Relaxed point defects in Nb2C (P-3m1)

Each is one defect in a periodic cell, named by the atoms that it adds and removes. Nearby atoms may have rearranged, and its site needn't be the most stable one. Unless it was free, the lattice is the bulk crystal's, which may come from another functional.

Y in place of one Nb atom (C18Nb35Y), relaxed in r2SCAN:
54
Lattice="-9.3998 0 0 4.6999 -8.1405 0 0 0 9.9658" pbc="T T T"
Nb -1.543 -6.328 1.231
Nb 1.553 -6.328 1.232
Nb -6.271 -3.599 1.232
Nb -3.118 -3.599 1.232
Nb 0.005 -3.615 1.247
Nb -7.819 -0.918 1.232
Nb -4.695 -0.902 1.241
Nb -1.571 -0.918 1.232
Y -4.695 -6.329 1.409
Nb 0.004 -7.233 3.737
Nb -1.581 -4.531 3.716
Nb 1.59 -4.531 3.716
Nb -6.263 -1.807 3.737
Nb -3.128 -1.807 3.737
Nb 0.004 -1.785 3.716
Nb -3.086 -7.258 3.804
Nb 3.095 -7.258 3.805
Nb -4.696 -4.471 3.804
C -4.696 -8.134 5.012
C -6.259 -5.426 5.012
C -3.132 -5.426 5.012
C 0.004 -5.421 4.969
C -7.832 -2.713 4.969
C -4.696 -2.704 5.002
C -1.559 -2.713 4.969
C -6.256 -0.001 5.002
C -3.135 -0.001 5.002
Nb -4.696 -6.329 6.247
Nb -1.556 -6.322 6.24
Nb 1.564 -6.322 6.24
Nb -6.272 -3.613 6.24
Nb -3.119 -3.613 6.24
Nb 0.004 -3.616 6.192
Nb -7.832 -0.912 6.24
Nb -4.696 -0.902 6.235
Nb -1.56 -0.912 6.24
Nb -3.137 -7.228 8.721
Nb 0.005 -7.237 8.715
Nb 3.147 -7.228 8.721
Nb -4.695 -4.53 8.721
Nb -1.544 -4.509 8.693
Nb 1.554 -4.509 8.694
Nb -6.258 -1.804 8.715
Nb -3.131 -1.804 8.715
Nb 0.005 -1.827 8.694
C -3.065 -5.388 9.919
C 3.075 -5.388 9.92
C 0.005 -0.07 9.92
C -1.56 -8.138 9.962
C 1.57 -8.138 9.962
C 0.005 -5.422 9.952
C -7.83 -2.711 9.952
C -4.695 -2.709 9.962
C -1.56 -2.711 9.952
